Relaxed point defects in Bi3Ga5O12 (Ia-3d)

Each is one defect in a periodic cell, named by the atoms that it adds and removes. Nearby atoms may have rearranged, and its site needn't be the most stable one. Unless it was free, the lattice is the bulk crystal's, which may come from another functional.

One interstitial Na atom (Bi12Ga20NaO48, charge +1), relaxed in HSE06:
81
Lattice="6.267 6.267 -6.267 6.267 6.267 6.267 6.267 -6.267 -6.267" pbc="T T T"
O 12.103 0.638 -10.817
Ga 11.38 -0.947 -10.205
O 13.8 2.562 -9.046
Na 11.533 1.227 -8.808
O 9.476 1.407 -8.628
Ga 12.626 3.264 -7.79
O 8.711 3.597 -7.482
O 8.129 -0.424 -6.97
O 7.009 -4.344 -6.675
O 11.957 1.867 -6.732
O 13.267 4.485 -6.62
Bi 15.521 4.653 -6.359
Ga 6.352 -6.146 -6.319
Ga 9.461 -1.544 -6.333
Bi 9.362 1.59 -6.345
Ga 9.433 4.725 -6.224
Ga 12.604 0.072 -6.107
O 6.994 1.762 -5.915
O 10.742 -0.364 -5.752
O 8.172 5.907 -5.564
O 14.409 6.695 -5.62
O 5.63 4.436 -5.526
O 8.782 -2.696 -5.006
O 15.01 2.717 -5.027
O 10.09 3.529 -4.972
Bi 6.397 -2.981 -4.706
Ga 6.381 2.937 -4.701
Bi 12.473 3.208 -4.648
O 12.113 5.59 -4.457
O 6.696 -0.688 -4.427
O 12.93 0.692 -4.33
O 15.904 4.912 -3.793
O 9.791 7.557 -3.758
O 9.046 1.246 -3.705
O 5.029 2.493 -3.502
O 7.62 3.677 -3.535
O 13.69 8.899 -3.475
Bi 7.983 6.209 -3.18
Ga 11.035 6.306 -3.158
Ga 9.404 -3.126 -3.134
Bi 4.706 -0.026 -3.055
Ga 7.835 -0.004 -3.118
Ga 9.428 3.112 -3.122
Bi 14.238 6.276 -3.095
Bi 10.939 0.075 -3.033
O 13.779 3.737 -2.783
O 5.018 -2.516 -2.713
O 11.277 2.489 -2.746
O 2.787 1.25 -2.47
O 9.807 5.036 -2.539
O 9.001 -1.279 -2.445
O 5.864 5.323 -2.245
O 6.64 0.6 -1.856
O 12.151 7.013 -1.868
Bi 12.507 9.368 -1.65
Ga 12.547 3.149 -1.559
Bi 6.274 3.191 -1.619
O 3.774 3.476 -1.305
O 9.985 9.021 -1.275
O 8.846 2.796 -1.248
O 4.437 -0.381 -0.678
O 10.714 0.422 -0.707
O 8.081 6.639 -0.679
O 11.876 4.434 -0.415
Ga 6.282 0.082 0.04
Bi 3.189 1.609 -0.009
Ga 9.445 1.575 0.025
Bi 9.406 4.663 0.048
Ga 12.516 6.261 -0.042
Ga 9.393 7.793 -0.013
O 5.571 1.873 0.431
O 6.898 4.466 0.369
O 10.701 6.664 0.63
O 9.969 2.794 1.321
Ga 6.206 3.205 1.53
O 9.008 5.01 2.522
O 4.97 3.775 2.79
Ga 9.341 9.325 3.101
Ga 9.318 3.195 3.173
Ga 7.832 6.269 3.183
O 6.658 5.637 4.468

One interstitial Na atom (Bi12Ga20NaO48, atomic moments summing to 0.8 μB), loosely relaxed in HSE06:
81
Lattice="6.267 6.267 -6.267 6.267 6.267 6.267 6.267 -6.267 -6.267" pbc="T T T"
O 12.117 0.524 -10.757
Ga 11.455 -1.028 -9.965
O 13.811 2.53 -9.021
Na 11.512 1.32 -8.841
O 9.464 1.42 -8.6
Ga 12.637 3.293 -7.796
O 8.7 3.623 -7.489
O 8.13 -0.396 -6.926
O 11.96 1.91 -6.717
O 6.951 -4.391 -6.646
O 13.261 4.51 -6.621
Ga 9.442 -1.55 -6.312
Ga 12.556 0.029 -6.274
Bi 9.329 1.601 -6.324
Bi 15.602 4.701 -6.339
Ga 9.448 4.733 -6.227
O 6.954 1.825 -5.888
O 10.701 -0.365 -5.664
O 8.171 5.913 -5.593
O 14.413 6.705 -5.607
O 8.764 -2.714 -5.008
O 15.015 2.724 -5.026
O 10.112 3.541 -4.978
Bi 6.34 -2.998 -4.723
Ga 6.318 3.055 -4.677
Bi 12.496 3.18 -4.68
O 12.128 5.616 -4.453
O 6.683 -0.667 -4.423
O 12.91 0.658 -4.414
O 15.935 4.931 -3.794
O 9.811 7.554 -3.772
O 9.04 1.254 -3.732
O 4.978 2.339 -3.552
O 7.66 3.71 -3.542
O 13.734 8.846 -3.516
Bi 10.954 0.017 -3.151
Bi 7.977 6.221 -3.152
Ga 9.402 -3.127 -3.143
Ga 7.836 0.011 -3.118
Bi 4.711 0.054 -3.116
Ga 9.448 3.111 -3.12
Ga 11.041 6.293 -3.143
Bi 14.222 6.323 -3.125
O 11.278 2.484 -2.756
O 13.791 3.72 -2.764
O 5.011 -2.548 -2.719
O 8.995 -1.283 -2.471
O 2.749 1.249 -2.482
O 9.829 5.023 -2.509
O 6.648 0.648 -1.858
O 5.93 5.571 -1.872
O 12.16 6.969 -1.844
Ga 12.547 3.118 -1.563
Bi 6.293 3.203 -1.573
Bi 12.516 9.412 -1.59
O 8.806 2.78 -1.251
O 3.785 3.506 -1.315
O 10.027 9.027 -1.289
O 4.436 -0.35 -0.653
O 10.687 0.4 -0.69
O 8.151 6.635 -0.667
O 11.909 4.408 -0.39
Ga 12.566 0.036 -0.04
Ga 6.28 0.078 0.032
Bi 3.152 1.586 -0.008
Ga 9.452 1.585 0.025
Ga 12.534 6.272 -0.033
Ga 9.419 7.822 -0.015
Bi 9.389 4.687 0.052
O 5.597 1.904 0.378
O 6.927 4.426 0.378
O 11.887 10.66 0.437
O 10.698 6.645 0.634
O 10.039 2.771 1.326
Ga 6.227 3.183 1.552
O 8.995 5.006 2.473
O 4.962 3.808 2.752
Ga 7.814 6.268 3.124
Ga 9.34 9.335 3.104
Ga 9.316 3.203 3.171
O 6.65 5.637 4.415

One interstitial Na atom (Bi12Ga20NaO48, charge -1), relaxed in HSE06:
81
Lattice="6.267 6.267 -6.267 6.267 6.267 6.267 6.267 -6.267 -6.267" pbc="T T T"
O 11.995 0.71 -10.793
Ga 9.427 -3.071 -9.407
Ga 10.97 0.08 -9.442
O 13.801 2.691 -9.041
O 9.748 1.318 -8.77
O 11.923 -0.571 -8.011
Ga 12.526 3.163 -7.848
O 8.74 3.518 -7.547
O 8.128 -0.375 -6.948
O 6.91 -4.384 -6.653
O 11.835 1.912 -6.646
O 13.196 4.412 -6.647
Ga 9.381 -1.563 -6.275
Bi 9.404 1.578 -6.307
Ga 9.41 4.716 -6.295
Bi 15.687 4.702 -6.262
Ga 12.435 0.053 -6.184
O 6.888 1.828 -5.933
O 8.137 5.91 -5.822
O 10.629 -0.369 -5.577
O 14.425 6.647 -5.619
O 8.761 -2.746 -5.015
O 15.046 2.797 -4.962
O 10.101 3.515 -5.044
Bi 6.119 -2.967 -4.72
Ga 6.24 3.08 -4.74
Bi 12.534 3.176 -4.71
O 12.185 5.636 -4.452
O 6.65 -0.628 -4.432
O 12.896 0.691 -4.378
Na 7.836 7.513 -4.378
O 9.043 1.243 -3.827
O 16.059 5.026 -3.787
O 9.943 7.661 -3.842
O 7.622 3.591 -3.65
O 4.986 2.468 -3.541
O 13.78 8.752 -3.516
Ga 7.858 -0.014 -3.152
Bi 4.706 0.074 -3.2
Ga 9.5 3.05 -3.186
Ga 10.964 6.309 -3.212
Ga 9.4 -3.111 -3.134
Bi 10.97 -0.019 -3.113
Bi 14.102 6.264 -3.13
O 4.95 -2.457 -2.751
O 11.305 2.443 -2.762
O 13.809 3.814 -2.757
O 10.008 4.879 -2.56
O 9.047 -1.247 -2.472
O 2.757 1.293 -2.503
Bi 7.832 5.635 -2.498
O 6.68 0.627 -1.885
O 12.145 6.921 -1.893
Ga 12.555 3.141 -1.57
Bi 12.518 9.398 -1.569
Bi 6.484 3.128 -1.535
O 8.801 2.63 -1.292
O 3.753 3.533 -1.299
O 10.06 9.02 -1.254
O 4.451 -0.38 -0.676
O 10.689 0.353 -0.694
O 8.049 6.778 -0.456
O 11.915 4.432 -0.399
Bi 3.288 1.59 -0.168
Ga 12.51 6.274 -0.064
Ga 6.312 -0.012 -0.028
Ga 9.468 1.523 0.028
Bi 9.196 4.672 0.014
Ga 9.429 7.873 0.053
O 5.675 1.86 0.349
O 11.878 10.656 0.38
O 6.867 4.426 0.501
O 10.68 6.667 0.661
O 9.995 2.785 1.271
Ga 6.202 3.105 1.607
O 8.99 5.015 2.498
O 4.982 3.83 2.777
Ga 9.358 3.161 3.147
Ga 7.816 6.284 3.144
O 6.628 5.607 4.381
Ga 6.272 6.269 6.246
